Relaxed point defects in Dy2NiSi6 (Cmce)

Each is one defect in a periodic cell, named by the atoms that it adds and removes. Nearby atoms may have rearranged, and its site needn't be the most stable one. Unless it was free, the lattice is the bulk crystal's, which may come from another functional.

One interstitial H atom (Dy8HNi4Si24), relaxed in r2SCAN with the lattice free:
37
Lattice="3.8725 3.8302 0.0021 -3.8741 3.8317 -0.002 0.0105 0.0003 20.9257" pbc="T T T"
Si 0.027 0.949 0.715
Si 0.022 4.828 0.733
Dy -1.916 2.888 1.734
Dy 1.944 2.889 1.751
Ni 0.015 0.96 3.014
Si 0.014 3.042 4.061
Si -1.765 4.799 4.062
Si 1.791 4.8 4.064
Si 0.013 6.544 4.059
Si 0.012 2.717 6.427
Si -2.086 4.798 6.423
Si 2.108 4.798 6.426
Si 0.01 6.874 6.425
Ni 0.01 4.795 7.479
Dy -1.93 2.888 8.743
Dy 1.949 2.887 8.745
Si 0.01 0.978 9.77
Si 0.008 4.798 9.785
Si 0.01 2.894 11.157
Si 0.009 6.715 11.172
Dy -1.932 4.805 12.194
Dy 1.948 4.803 12.196
Ni 0.007 2.898 13.464
Si 0.008 0.818 14.516
Si -2.093 2.895 14.511
Si 2.106 2.894 14.513
Si 0.006 4.975 14.516
Si 0.006 1.147 16.884
Si -1.776 2.892 16.873
Si 1.786 2.893 16.873
Si 0.008 4.646 16.886
Ni -0.001 6.729 17.937
Dy -1.934 4.785 19.201
Dy 1.94 4.825 19.205
Si -0.064 6.722 20.237
H -1.587 2.892 20.25
Si 0.113 2.882 20.251
